Relaxed point defects in ZrTi2O6 (Pbcn)

Each is one defect in a periodic cell, named by the atoms that it adds and removes. Nearby atoms may have rearranged, and its site needn't be the most stable one. Unless it was free, the lattice is the bulk crystal's, which may come from another functional.

O in place of one Ti atom (O97Ti31Zr16, charge -3, atomic moments summing to 0.9 μB), loosely relaxed in r2SCAN:
144
Lattice="0 -10.6646 0 0 -5.3323 10.0012 -14.2344 0 0" pbc="T T T"
O -13.1 -8.24 0.095
O -8.326 -5.684 0.17
O -13.024 -2.999 0.19
O -8.253 -0.37 0.156
O -1.197 -10.214 0.285
O -5.961 -7.52 0.31
O -1.134 -4.869 0.302
O -5.962 -2.193 0.299
O -10.729 -7.271 0.669
O -10.369 -10.018 0.759
O -10.486 -4.635 0.784
O -10.842 -1.992 0.794
Ti -2.415 -8.964 0.881
Ti -4.725 -6.287 0.888
Ti -2.404 -3.661 0.881
Ti -4.712 -0.97 0.88
Zr -7.114 -9.231 1.232
Zr -14.146 -6.612 1.213
Zr -7.157 -3.875 1.249
Zr -0.036 -1.274 1.187
Ti -9.536 -6.336 1.594
Ti -11.819 -3.643 1.59
Ti -9.543 -0.861 1.572
O -3.712 -9.991 1.73
O -3.421 -7.319 1.731
O -3.718 -4.653 1.735
O -3.384 -1.983 1.71
O -13.296 -10.033 2.009
O -12.384 -10.984 2.072
O -13.047 -4.927 2.143
O -8.24 -2.204 2.133
O -8.252 -7.556 2.176
O -1.261 -3.075 2.339
O -5.859 -11.06 2.356
O -1.29 -8.429 2.369
O -5.871 -5.72 2.356
O -8.29 -10.279 2.667
O -8.327 -4.951 2.674
O -13.094 -2.418 2.719
O -1.117 -11.149 2.813
O -5.947 -8.456 2.813
O -13.164 -7.583 2.783
O -1.151 -5.804 2.795
O -5.958 -3.116 2.813
O -10.514 -5.997 3.254
O -10.862 -3.335 3.259
Ti -2.382 -12.357 3.382
O -10.32 -11.418 3.381
Ti -4.705 -9.693 3.389
Ti -2.398 -7.01 3.362
Ti -4.724 -4.349 3.393
O -10.841 -8.661 3.474
Zr -7.175 -12.077 3.72
Zr -7.129 -6.757 3.745
Zr -14.186 -4.128 3.725
Zr -0.028 -9.283 3.833
Ti -11.85 -12.311 4.035
Ti -11.836 -7.117 3.983
Ti -9.538 -9.684 4.089
Ti -9.529 -4.358 4.082
O -3.701 -11.337 4.226
O -3.398 -8.663 4.238
O -3.717 -5.999 4.225
O -3.398 -3.337 4.229
O -13.074 -11.031 4.603
O -8.238 -8.433 4.666
O -13.052 -5.724 4.685
O -8.287 -3.103 4.665
O -1.223 -7.603 4.839
O -1.248 -12.915 4.865
O -5.845 -10.252 4.861
O -5.884 -4.929 4.854
O -8.289 -11 5.215
O -13.033 -8.303 5.23
O -8.35 -5.696 5.153
O -13.016 -2.968 5.151
O -5.977 -12.855 5.305
O -1.157 -10.175 5.33
O -5.956 -7.524 5.316
O -1.144 -4.857 5.307
O -10.864 -12.608 5.736
O -10.471 -9.953 5.829
O -10.881 -7.271 5.835
O -10.49 -4.615 5.764
Ti -4.727 -11.639 5.877
Ti -2.429 -8.952 5.91
Ti -4.715 -6.286 5.877
Ti -2.386 -3.621 5.889
Zr -14.198 -11.877 6.221
Zr -7.139 -9.246 6.224
Zr -14.162 -6.525 6.221
Zr -7.155 -3.904 6.261
Ti -9.546 -11.622 6.614
Ti -11.795 -8.925 6.632
Ti -9.533 -6.279 6.601
Ti -11.833 -3.59 6.58
O -3.401 -12.65 6.728
O -3.712 -9.99 6.737
O -3.401 -7.318 6.718
O -3.709 -4.651 6.717
O -13.078 -10.182 7.138
O -8.282 -12.886 7.169
O -8.291 -7.553 7.16
O -13.077 -4.836 7.169
O -5.871 -5.719 7.345
O -1.239 -13.719 7.364
O -5.863 -11.066 7.357
O -1.254 -8.406 7.359
O -12.987 -12.91 7.595
O -8.309 -10.301 7.687
O -13.013 -7.613 7.701
O -8.334 -4.97 7.663
O -5.968 -13.793 7.807
O -1.125 -11.135 7.815
O -5.97 -8.462 7.805
O -1.155 -5.803 7.786
O -10.853 -13.995 8.241
O -10.49 -11.322 8.252
O -10.858 -8.655 8.314
O -10.509 -5.991 8.289
Ti -4.711 -15.025 8.382
Ti -2.4 -12.349 8.386
Ti -4.726 -9.686 8.397
Ti -2.386 -7.014 8.364
Zr -7.139 -12.089 8.739
Zr -14.212 -9.424 8.738
Zr -7.138 -6.752 8.719
Zr -14.201 -14.704 8.778
Ti -9.524 -9.721 9.097
Ti -11.832 -6.982 9.134
Ti -9.562 -15.011 9.181
O -3.415 -13.993 9.219
Ti -11.833 -12.449 9.175
O -3.712 -11.328 9.232
O -3.407 -8.669 9.23
O -3.711 -6.005 9.214
O -8.277 -8.443 9.647
O -13.138 -5.765 9.61
O -8.233 -13.766 9.663
O -13.026 -11.063 9.654
O -1.236 -7.627 9.826
O -5.836 -15.58 9.859
O -1.295 -12.92 9.876
O -5.872 -10.254 9.858

O in place of one Ti atom (O97Ti31Zr16, charge -5, atomic moments summing to 0.9 μB), loosely relaxed in r2SCAN:
144
Lattice="0 -10.6646 0 0 -5.3323 10.0012 -14.2344 0 0" pbc="T T T"
O -13.098 -8.261 0.088
O -13.056 -3.01 0.145
O -8.321 -5.669 0.171
O -8.293 -0.359 0.15
O -1.156 -10.195 0.312
O -5.968 -7.512 0.302
O -1.149 -4.87 0.295
O -5.982 -2.18 0.301
O -10.369 -9.953 0.706
O -10.739 -7.234 0.659
O -10.85 -2.004 0.694
O -10.461 -4.608 0.789
Ti -2.415 -8.964 0.896
Ti -4.724 -6.288 0.894
Ti -2.412 -3.659 0.876
Ti -4.74 -0.964 0.907
Zr -7.151 -9.224 1.206
Zr -14.129 -6.613 1.205
Zr -7.207 -3.854 1.213
Zr -0.027 -1.303 1.208
Ti -9.711 -11.448 1.614
Ti -9.547 -6.307 1.589
Ti -11.812 -3.569 1.585
O -3.73 -9.992 1.722
O -3.421 -7.323 1.731
O -3.729 -4.654 1.734
O -3.424 -2 1.721
O -13.059 -4.932 2.119
O -8.295 -2.209 2.06
O -13.107 -10.38 2.155
O -8.261 -7.539 2.162
O -5.875 -11.084 2.399
O -1.299 -8.455 2.391
O -5.851 -5.748 2.38
O -1.281 -3.09 2.35
O -11.804 -10.868 2.587
O -8.297 -10.24 2.642
O -13.141 -7.641 2.743
O -8.32 -4.956 2.669
O -13.115 -2.384 2.656
O -1.181 -11.152 2.778
O -5.968 -8.465 2.799
O -1.141 -5.823 2.782
O -6.011 -3.132 2.798
O -10.524 -5.986 3.251
O -10.9 -3.359 3.299
Ti -2.414 -12.365 3.385
Ti -4.733 -9.69 3.399
Ti -2.392 -7.021 3.386
Ti -4.754 -4.336 3.384
O -10.755 -8.604 3.522
O -10 -11.572 3.559
Zr -7.331 -12.105 3.667
Zr -14.161 -9.408 3.709
Zr -7.143 -6.751 3.732
Zr -14.146 -4.134 3.684
Ti -11.79 -12.285 3.959
Ti -11.845 -7.135 3.963
Ti -9.485 -9.685 4.115
Ti -9.55 -4.384 4.077
O -3.715 -11.335 4.224
O -3.407 -8.659 4.226
O -3.716 -5.989 4.224
O -3.425 -3.335 4.232
O -13.113 -11.073 4.672
O -8.209 -8.419 4.67
O -13.057 -5.743 4.671
O -8.307 -3.098 4.668
O -1.294 -12.883 4.885
O -5.772 -10.155 4.934
O -1.275 -7.537 4.887
O -5.875 -4.893 4.869
O -8.343 -5.692 5.148
O -13.024 -2.987 5.113
O -13.039 -8.341 5.174
O -6.016 -12.808 5.266
O -8.21 -10.941 5.271
O -1.142 -10.148 5.278
O -5.962 -7.487 5.308
O -1.133 -4.825 5.288
O -10.872 -12.608 5.78
O -10.472 -9.968 5.822
O -10.897 -7.27 5.83
O -10.486 -4.623 5.789
Ti -4.752 -11.635 5.864
Ti -2.406 -8.96 5.881
Ti -4.71 -6.277 5.88
Ti -2.386 -3.617 5.885
Zr -14.19 -11.881 6.195
Zr -7.137 -9.229 6.249
Zr -14.178 -6.524 6.2
Zr -7.161 -3.881 6.244
Ti -11.852 -3.569 6.542
Ti -9.55 -11.617 6.611
Ti -11.819 -8.935 6.587
Ti -9.546 -6.277 6.58
O -3.424 -12.65 6.732
O -3.687 -9.99 6.749
O -3.421 -7.319 6.726
O -3.705 -4.652 6.728
O -13.085 -10.181 7.147
O -8.274 -12.879 7.166
O -8.286 -7.54 7.153
O -13.083 -4.844 7.17
O -1.276 -13.754 7.389
O -5.856 -11.071 7.373
O -1.278 -8.426 7.373
O -5.864 -5.722 7.361
O -13.016 -12.927 7.589
O -8.319 -4.964 7.646
O -8.306 -10.299 7.706
O -13.035 -7.617 7.652
O -5.961 -13.788 7.791
O -1.143 -11.145 7.797
O -5.958 -8.457 7.815
O -1.159 -5.815 7.785
O -10.866 -13.985 8.228
O -10.488 -11.32 8.252
O -10.871 -8.662 8.269
O -10.509 -5.981 8.259
Ti -4.716 -15.027 8.382
Ti -2.407 -12.356 8.381
Ti -4.721 -9.695 8.387
Ti -2.409 -7.021 8.365
Zr -7.15 -12.066 8.737
Zr -14.218 -9.428 8.728
Zr -7.173 -6.731 8.737
Zr -14.189 -14.724 8.774
Ti -9.551 -15.008 9.13
Ti -9.556 -9.718 9.095
Ti -11.84 -6.997 9.078
O -3.422 -14.002 9.229
Ti -11.848 -12.47 9.167
O -3.712 -11.332 9.241
O -3.423 -8.67 9.235
O -3.719 -6.008 9.231
O -8.238 -13.745 9.638
O -13.043 -11.079 9.63
O -8.281 -8.433 9.603
O -13.117 -5.786 9.646
O -1.28 -7.615 9.838
O -5.85 -15.572 9.867
O -1.306 -12.907 9.89
O -5.871 -10.245 9.867

O in place of one Ti atom (O97Ti31Zr16, charge +1, atomic moments summing to 0.8 μB), relaxed in r2SCAN:
144
Lattice="0 -10.6646 0 0 -5.3323 10.0012 -14.2344 0 0" pbc="T T T"
O -13.155 -8.281 0.153
O -8.334 -5.698 0.163
O -13.01 -3.033 0.162
O -8.547 -0.306 0.183
O -1.145 -10.231 0.302
O -5.962 -7.548 0.32
O -1.156 -4.88 0.322
O -5.966 -2.218 0.349
O -10.761 -7.283 0.655
O -10.5 -4.643 0.775
O -10.827 -2 0.756
O -10.969 -10.051 0.865
Ti -2.381 -8.977 0.882
Ti -4.716 -6.315 0.892
Ti -2.415 -3.642 0.886
Ti -4.707 -0.975 0.915
Zr -0.011 -1.308 1.147
Zr -7.13 -9.22 1.274
Zr -14.227 -6.544 1.261
Zr -7.093 -3.94 1.265
O -11.937 -9.391 1.462
Ti -9.545 -6.329 1.579
Ti -11.828 -3.634 1.608
O -3.714 -9.99 1.725
O -3.389 -7.328 1.724
O -3.723 -4.651 1.722
O -3.366 -1.969 1.73
Ti -9.503 -1.067 1.692
O -12.828 -10.216 2.111
O -8.265 -7.55 2.183
O -13.104 -4.849 2.164
O -8.246 -2.237 2.205
O -5.888 -11.032 2.347
O -1.224 -8.382 2.334
O -5.878 -5.705 2.336
O -1.216 -3.013 2.308
O -8.369 -10.294 2.64
O -12.988 -2.257 2.626
O -8.323 -4.956 2.677
O -1.013 -11.095 2.787
O -5.955 -8.443 2.824
O -1.2 -5.753 2.814
O -5.946 -3.116 2.836
O -13.153 -7.477 2.889
O -10.497 -11.342 3.299
O -10.502 -5.982 3.26
O -10.814 -3.319 3.253
Ti -2.328 -12.296 3.382
Ti -4.707 -9.683 3.387
Ti -2.416 -7.021 3.376
Ti -4.69 -4.352 3.395
O -10.776 -8.629 3.452
Zr -7.128 -6.75 3.75
Zr -0.043 -4.073 3.726
Zr -7.073 -12.079 3.793
Zr -14.229 -9.337 3.805
Ti -11.851 -12.359 4.095
Ti -9.503 -9.703 4.116
Ti -11.675 -7.155 4.073
Ti -9.501 -4.349 4.093
O -3.678 -11.323 4.225
O -3.399 -8.658 4.232
O -3.716 -5.999 4.237
O -3.364 -3.32 4.202
O -13.082 -11.093 4.64
O -13.115 -5.843 4.595
O -8.237 -8.448 4.69
O -8.257 -3.099 4.682
O -1.205 -12.949 4.821
O -5.871 -10.295 4.833
O -1.208 -7.641 4.811
O -5.874 -4.949 4.839
O -12.991 -3.069 5.118
O -8.313 -11.04 5.187
O -13.003 -8.384 5.237
O -8.342 -5.695 5.173
O -5.934 -12.878 5.338
O -1.152 -10.198 5.307
O -5.955 -7.542 5.331
O -1.154 -4.884 5.318
O -10.86 -12.647 5.778
O -10.485 -9.988 5.806
O -10.859 -7.299 5.842
O -10.51 -4.645 5.76
Ti -4.678 -11.616 5.894
Ti -2.414 -8.967 5.887
Ti -4.729 -6.292 5.893
Ti -2.413 -3.651 5.875
Zr -7.084 -3.883 6.228
Zr -14.229 -11.906 6.259
Zr -7.112 -9.232 6.25
Zr -0.002 -6.634 6.268
Ti -9.527 -11.628 6.609
Ti -11.821 -9.002 6.64
Ti -9.522 -6.295 6.607
Ti -11.835 -3.63 6.581
O -3.385 -12.651 6.72
O -3.719 -9.984 6.73
O -3.393 -7.321 6.72
O -3.734 -4.645 6.741
O -13.08 -4.933 7.08
O -8.28 -12.875 7.193
O -13.074 -10.251 7.182
O -8.269 -7.514 7.203
O -1.241 -13.714 7.32
O -5.871 -11.032 7.336
O -1.228 -8.372 7.317
O -5.907 -5.704 7.344
O -8.347 -4.9 7.649
O -13.03 -13.003 7.652
O -8.325 -10.282 7.676
O -13.016 -7.661 7.694
O -5.965 -13.775 7.833
O -1.16 -11.12 7.809
O -5.966 -8.433 7.849
O -1.163 -5.792 7.813
O -10.879 -14.012 8.285
O -10.518 -11.315 8.25
O -10.829 -8.66 8.292
O -10.514 -5.973 8.284
Ti -4.736 -15.029 8.407
Ti -2.409 -12.366 8.394
Ti -4.723 -9.692 8.396
Ti -2.433 -7.027 8.375
Zr -0.01 -14.795 8.683
Zr -7.113 -12.07 8.742
Zr 0 -9.434 8.745
Zr -7.11 -6.765 8.792
Ti -9.461 -14.98 9.002
Ti -11.797 -12.361 9.132
Ti -9.497 -9.692 9.121
Ti -11.799 -7.043 9.095
O -3.397 -14.012 9.23
O -3.718 -11.339 9.228
O -3.398 -8.667 9.227
O -3.743 -6.011 9.235
O -13.089 -5.783 9.63
O -8.28 -13.765 9.69
O -13.081 -11.113 9.676
O -8.261 -8.436 9.702
O -5.958 -15.653 9.835
O -1.234 -12.95 9.836
O -5.881 -10.294 9.838
O -1.233 -7.643 9.802

Zr in place of one O atom (O95Ti32Zr17, charge +2, atomic moments summing to 1.5 μB), loosely relaxed in r2SCAN:
144
Lattice="0 -10.6646 0 0 -5.3323 10.0012 -14.2344 0 0" pbc="T T T"
O -13.11 -8.293 0.129
O -13.043 -2.989 0.145
O -8.729 -10.77 0.22
O -8.332 -5.657 0.177
O -1.156 -10.212 0.321
O -5.887 -7.569 0.315
O -1.161 -4.872 0.331
O -5.949 -2.248 0.33
O -10.537 -4.614 0.73
O -10.912 -1.935 0.714
O -10.791 -7.35 0.777
Ti -2.406 -8.972 0.889
Ti -4.682 -6.286 0.92
Ti -2.405 -3.624 0.903
Ti -4.689 -1.018 0.897
Zr -0.063 -6.524 1.226
Zr -0.01 -1.233 1.24
Zr -6.805 -9.26 1.273
Zr -7.072 -3.897 1.269
Zr -9.509 -9.045 1.379
Ti -12.149 -8.89 1.62
Ti -9.542 -6.088 1.616
Ti -11.901 -3.598 1.571
O -3.758 -9.977 1.714
O -3.386 -7.324 1.742
O -3.717 -4.662 1.734
O -3.39 -2.008 1.747
Ti -9.525 -1.174 1.651
O -13.16 -10.256 2.233
O -8.312 -7.475 2.205
O -13.095 -4.86 2.169
O -8.109 -2.214 2.203
O -5.853 -11.033 2.333
O -1.238 -8.387 2.345
O -5.909 -5.699 2.327
O -1.226 -3.045 2.341
O -8.292 -10.256 2.708
O -13.041 -7.566 2.678
O -8.378 -4.865 2.656
O -13.01 -2.282 2.654
O -1.192 -11.124 2.832
O -1.163 -5.78 2.839
O -5.881 -8.418 2.892
O -5.9 -3.116 2.857
O -10.774 -8.726 3.169
O -10.796 -3.293 3.206
O -10.502 -11.347 3.291
O -10.546 -5.956 3.279
Ti -2.389 -12.386 3.416
Ti -4.653 -9.728 3.436
Ti -2.385 -7.048 3.402
Ti -4.686 -4.383 3.4
Zr -7.058 -12.09 3.788
Zr -0.079 -9.45 3.819
Zr -7.091 -6.782 3.781
Zr -0.009 -4.094 3.755
Ti -11.854 -12.343 4.104
Ti -11.823 -7.027 4.102
Ti -9.538 -4.306 4.131
O -3.719 -11.359 4.25
Ti -9.524 -9.765 4.225
O -3.71 -6.033 4.229
O -3.379 -3.367 4.244
O -3.365 -8.691 4.265
O -13.104 -11.122 4.704
O -8.265 -8.494 4.695
O -13.05 -5.79 4.687
O -8.246 -3.111 4.712
O -1.218 -12.983 4.841
O -5.889 -10.334 4.835
O -1.208 -7.665 4.842
O -5.884 -5.024 4.821
O -12.983 -8.396 5.14
O -8.362 -5.739 5.115
O -12.996 -3.056 5.134
O -8.336 -11.092 5.234
O -1.145 -4.904 5.329
O -5.938 -12.921 5.356
O -1.19 -10.251 5.361
O -5.961 -7.593 5.354
O -10.817 -7.363 5.73
O -10.843 -12.672 5.764
O -10.526 -10.033 5.836
O -10.463 -4.638 5.819
Ti -4.7 -11.655 5.925
Ti -2.411 -8.981 5.944
Ti -4.687 -6.364 5.887
Ti -2.394 -3.663 5.898
Zr -0.002 -6.579 6.245
Zr -7.042 -3.957 6.194
Zr -0.03 -11.911 6.269
Zr -7.106 -9.288 6.261
Ti -9.546 -11.698 6.646
Ti -11.858 -8.968 6.619
Ti -9.497 -6.377 6.561
Ti -11.868 -3.649 6.582
O -3.394 -12.68 6.733
O -3.378 -7.355 6.749
O -3.715 -4.679 6.725
O -3.738 -10.009 6.75
O -13.097 -10.196 7.193
O -8.284 -7.638 7.175
O -13.112 -4.881 7.166
O -1.232 -13.698 7.335
O -8.434 -13.071 7.338
O -5.895 -11.064 7.345
O -1.213 -8.366 7.347
O -5.796 -5.781 7.337
O -13.027 -12.925 7.641
O -12.99 -7.592 7.642
O -8.134 -5.137 7.6
O -8.325 -10.361 7.697
O -5.979 -13.82 7.824
O -1.171 -11.114 7.846
O -1.162 -5.781 7.824
O -5.98 -8.459 7.852
O -10.488 -5.924 8.184
O -10.975 -13.977 8.275
O -10.531 -11.318 8.282
O -10.823 -8.623 8.261
Ti -4.703 -15.052 8.37
Ti -2.417 -12.361 8.398
Ti -4.705 -9.708 8.422
Ti -2.398 -7.019 8.408
Ti -9.339 -14.781 8.622
Zr -0.033 -14.759 8.722
Zr -7.083 -6.818 8.711
Zr -7.1 -12.091 8.788
Zr -0.007 -9.4 8.76
Ti -11.797 -6.928 9.044
Ti -11.867 -12.325 9.087
Ti -9.502 -9.648 9.073
O -3.405 -14.022 9.222
O -3.722 -11.329 9.242
O -3.403 -8.67 9.241
O -3.708 -6.005 9.256
O -13.084 -11.076 9.687
O -8.296 -8.384 9.715
O -13.044 -5.709 9.7
O -5.95 -15.732 9.78
O -8.206 -13.726 9.751
O -5.89 -10.315 9.834
O -1.247 -7.617 9.845
O -1.285 -12.939 9.855

Zr in place of one O atom (O95Ti32Zr17, charge +4, atomic moments summing to 1.8 μB), loosely relaxed in r2SCAN:
144
Lattice="0 -10.6646 0 0 -5.3323 10.0012 -14.2344 0 0" pbc="T T T"
O -13.074 -8.333 0.098
O -8.33 -5.652 0.086
O -13.025 -3.014 0.158
O -1.168 -10.231 0.32
O -5.899 -7.555 0.298
O -1.159 -4.887 0.331
O -5.911 -2.283 0.301
O -10.407 -10.159 0.641
O -10.571 -4.566 0.644
O -10.821 -7.315 0.721
O -10.868 -1.995 0.771
Ti -2.396 -8.978 0.886
Ti -4.673 -6.26 0.935
Ti -2.389 -3.637 0.896
Ti -4.67 -1.04 0.9
Zr -0.046 -6.546 1.221
Zr -7.07 -3.852 1.215
Zr -6.648 -9.244 1.261
Zr -0.037 -1.257 1.254
Ti -12.143 -8.962 1.59
Ti -9.521 -5.885 1.595
Ti -11.874 -3.624 1.603
O -3.821 -9.955 1.671
Zr -9.471 -8.573 1.656
O -3.38 -7.319 1.726
O -3.713 -4.651 1.731
O -3.373 -2.006 1.749
Ti -9.668 -1.071 1.787
O -8.194 -2.08 2.12
O -13.153 -10.293 2.232
O -8.061 -7.285 2.166
O -13.082 -4.902 2.166
O -5.867 -11.036 2.322
O -1.243 -8.399 2.342
O -5.88 -5.661 2.33
O -1.216 -3.047 2.332
O -8.366 -10.182 2.413
O -13.045 -7.631 2.637
O -8.372 -4.708 2.64
O -13.021 -2.31 2.666
O -1.197 -11.122 2.836
O -1.159 -5.788 2.828
O -5.931 -3.089 2.829
O -5.816 -8.412 2.915
O -10.854 -8.752 3.207
O -10.807 -3.311 3.234
O -10.489 -5.997 3.294
Ti -2.364 -12.405 3.426
O -10.503 -11.355 3.352
Ti -2.379 -7.054 3.389
Ti -4.696 -4.355 3.4
Ti -4.613 -9.747 3.454
Zr -0.011 -4.131 3.731
Zr -7.013 -12.137 3.79
Zr -0.074 -9.451 3.817
Zr -6.988 -6.726 3.832
Ti -11.819 -7.033 4.099
Ti -11.913 -12.407 4.15
O -3.701 -11.374 4.247
O -3.712 -6.024 4.206
Ti -9.514 -4.301 4.158
O -3.368 -3.369 4.25
Ti -9.498 -9.789 4.266
O -3.342 -8.697 4.255
O -8.216 -8.498 4.613
O -13.1 -11.143 4.71
O -13.051 -5.809 4.668
O -8.24 -3.097 4.729
O -1.194 -12.998 4.842
O -5.876 -10.38 4.807
O -1.2 -7.67 4.832
O -5.875 -4.993 4.819
O -12.984 -8.395 5.143
O -12.982 -3.096 5.13
O -8.319 -11.097 5.161
O -8.319 -5.706 5.159
O -1.133 -4.923 5.327
O -5.918 -12.957 5.364
O -1.175 -10.257 5.364
O -5.895 -7.597 5.36
O -10.805 -7.366 5.726
O -10.827 -12.695 5.76
O -10.459 -4.675 5.835
Ti -4.669 -11.693 5.912
O -10.502 -10.033 5.859
Ti -2.393 -8.985 5.942
Ti -4.633 -6.329 5.868
Ti -2.362 -3.671 5.893
Zr -7.062 -9.296 6.202
Zr -14.227 -6.597 6.239
Zr -0.031 -11.918 6.301
Zr -7.08 -3.948 6.282
Ti -9.521 -11.71 6.636
Ti -11.856 -8.985 6.61
Ti -9.474 -6.391 6.56
Ti -11.854 -3.669 6.568
O -3.375 -12.7 6.74
O -3.714 -10.034 6.735
O -3.365 -7.353 6.742
O -3.687 -4.69 6.736
O -8.226 -7.637 7.1
O -13.092 -10.22 7.189
O -13.07 -4.906 7.177
O -1.205 -13.698 7.33
O -8.297 -12.964 7.313
O -5.867 -11.07 7.332
O -1.208 -8.369 7.341
O -5.845 -5.714 7.263
O -12.98 -12.961 7.628
O -8.302 -10.313 7.624
O -13.002 -7.625 7.658
O -5.907 -8.479 7.789
O -1.148 -5.786 7.817
O -8.254 -5.114 7.764
O -5.954 -13.817 7.857
O -1.169 -11.117 7.854
O -10.846 -13.964 8.244
O -10.499 -11.316 8.249
O -10.829 -8.635 8.24
O -10.478 -6.037 8.249
Ti -4.677 -15.065 8.361
Ti -2.409 -12.378 8.406
Ti -4.64 -9.737 8.416
Ti -2.381 -7.023 8.399
Zr -6.937 -6.912 8.602
Zr -0.025 -14.78 8.718
Zr -7.045 -12.054 8.723
Zr -0.007 -9.421 8.755
Ti -9.616 -15.077 8.888
Ti -9.47 -9.63 9.004
Ti -11.848 -12.296 9.073
Ti -11.867 -7.027 9.103
O -3.402 -14.027 9.216
O -3.709 -11.334 9.244
O -3.38 -8.673 9.231
O -3.726 -6.022 9.239
O -8.269 -8.33 9.649
O -13.093 -11.092 9.673
O -13.067 -5.762 9.7
O -5.98 -15.79 9.759
O -1.268 -12.969 9.847
O -5.873 -10.302 9.817
O -1.233 -7.633 9.835
O -8.26 -14.134 9.916

Zr in place of one O atom (O95Ti32Zr17, charge +6), loosely relaxed in r2SCAN:
144
Lattice="0 -10.6646 0 0 -5.3323 10.0012 -14.2344 0 0" pbc="T T T"
O -13.02 -8.373 0.098
O -8.355 -5.629 0.086
O -13.025 -3.02 0.154
O -1.179 -10.255 0.332
O -5.909 -7.566 0.307
O -1.157 -4.915 0.345
O -5.889 -2.289 0.287
O -10.58 -4.526 0.631
O -10.495 -10.069 0.684
O -10.752 -7.262 0.746
O -10.865 -1.965 0.783
Ti -2.395 -8.984 0.903
Ti -4.674 -6.272 0.941
Ti -2.39 -3.664 0.903
Ti -4.645 -1.045 0.898
Zr -6.617 -9.289 1.24
Zr -0.035 -6.567 1.243
Zr -7.023 -3.828 1.192
Zr -0.081 -1.279 1.249
Ti -12.154 -9.082 1.534
Ti -9.54 -5.691 1.584
Ti -11.928 -3.582 1.632
O -3.839 -9.954 1.667
Zr -9.443 -8.496 1.656
O -3.373 -7.328 1.729
O -3.721 -4.665 1.738
O -3.363 -2.018 1.75
Ti -9.66 -1.041 1.803
O -8.192 -2.049 2.118
O -13.18 -10.308 2.236
O -8.122 -7.185 2.168
O -13.076 -4.898 2.172
O -5.872 -11.048 2.314
O -1.214 -8.388 2.338
O -5.899 -5.654 2.324
O -1.212 -3.05 2.327
O -8.397 -10.141 2.383
O -12.964 -7.684 2.597
O -8.416 -4.632 2.591
O -13.026 -2.297 2.668
O -1.211 -11.123 2.842
O -1.145 -5.796 2.838
O -5.924 -3.088 2.826
O -5.848 -8.422 2.908
O -10.799 -8.786 3.174
O -10.485 -5.993 3.243
O -10.821 -3.316 3.248
Ti -2.373 -12.409 3.434
O -10.499 -11.357 3.371
Ti -2.38 -7.056 3.394
Ti -4.695 -4.361 3.407
Ti -4.624 -9.747 3.459
Zr -0.027 -4.132 3.745
Zr -6.994 -12.153 3.791
Zr -0.088 -9.456 3.839
Zr -6.974 -6.729 3.837
Ti -11.822 -7.024 4.078
Ti -11.91 -12.41 4.171
O -3.713 -11.378 4.246
O -3.34 -8.704 4.247
O -3.717 -6.031 4.206
Ti -9.545 -4.285 4.214
Ti -9.541 -9.8 4.33
O -3.368 -3.375 4.256
O -8.249 -8.52 4.6
O -13.097 -11.142 4.713
O -13.049 -5.816 4.657
O -8.243 -3.108 4.739
O -1.19 -13.012 4.839
O -5.892 -10.396 4.8
O -1.197 -7.686 4.83
O -5.887 -5.01 4.811
O -8.357 -11.107 5.119
O -12.978 -8.393 5.13
O -8.347 -5.72 5.126
O -12.986 -3.095 5.142
O -1.134 -4.934 5.334
O -5.912 -12.972 5.369
O -1.179 -10.271 5.373
O -5.897 -7.612 5.356
O -10.79 -7.372 5.688
O -10.815 -12.698 5.762
O -10.478 -4.68 5.845
Ti -4.659 -11.705 5.917
O -10.509 -10.027 5.855
Ti -2.397 -8.99 5.944
Ti -4.628 -6.334 5.87
Ti -2.36 -3.672 5.898
Zr -7.044 -9.293 6.194
Zr -0.001 -6.599 6.238
Zr -0.036 -11.923 6.304
Zr -7.059 -3.95 6.288
Ti -9.51 -11.733 6.648
Ti -11.894 -8.957 6.626
Ti -9.477 -6.398 6.551
Ti -11.879 -3.661 6.592
O -3.715 -10.044 6.733
O -3.367 -7.366 6.742
O -3.685 -4.702 6.734
O -3.368 -12.708 6.753
O -8.222 -7.63 7.092
O -13.091 -10.214 7.195
O -5.849 -5.705 7.249
O -13.076 -4.904 7.188
O -1.192 -13.698 7.327
O -8.287 -12.957 7.324
O -5.87 -11.069 7.323
O -1.202 -8.374 7.335
O -12.957 -12.944 7.641
O -8.304 -10.306 7.598
O -12.992 -7.615 7.65
O -8.267 -5.096 7.749
O -5.902 -8.483 7.783
O -1.149 -5.793 7.825
O -5.943 -13.812 7.865
O -1.164 -11.123 7.866
O -10.813 -13.94 8.236
O -10.499 -11.294 8.243
O -10.816 -8.611 8.227
O -10.479 -6.023 8.271
Ti -4.659 -15.065 8.358
Ti -2.4 -12.386 8.421
Ti -4.631 -9.744 8.412
Ti -2.384 -7.039 8.396
Zr -6.921 -6.909 8.592
Zr -0.055 -14.8 8.728
Zr -7.018 -12.052 8.726
Zr -0.027 -9.437 8.764
Ti -9.623 -15.078 8.878
Ti -9.441 -9.593 8.959
Ti -11.824 -12.275 9.072
Ti -11.865 -7.025 9.123
O -3.385 -14.035 9.227
O -3.377 -8.686 9.236
O -3.717 -6.026 9.236
O -3.711 -11.345 9.251
O -8.254 -8.318 9.64
O -5.969 -15.81 9.737
O -13.08 -11.112 9.689
O -13.07 -5.764 9.722
O -1.23 -13.001 9.845
O -5.88 -10.32 9.805
O -1.231 -7.666 9.825
O -8.269 -14.17 9.942
